Relaxed structures: AuIn2 with Fe on 1 of 7 Au sites and Ga on 1 of 14 In sites

The cell and atoms relaxed within their starting symmetry. The learned potential PET-MAD chose the sites of any additives.

The crystal (Au6FeGaIn13), relaxed in r2SCAN:
{"group": "R3", "cell": {"a": 12.159, "c": 11.266}, "sites": [["Au", "9b", 0.0483, 0.8101, 0.5247], ["Au", "9b", 0.1482, 0.4368, 0.8539], ["Fe", "3a", 0, 0, 0.8646], ["Ga", "3a", 0, 0, 0.094], ["In", "3a", 0, 0, 0.6187], ["In", "9b", 0.0459, 0.8087, 0.2732], ["In", "9b", 0.0479, 0.8163, 0.7775], ["In", "9b", 0.1421, 0.4283, 0.1065], ["In", "9b", 0.1473, 0.4361, 0.6052]]}
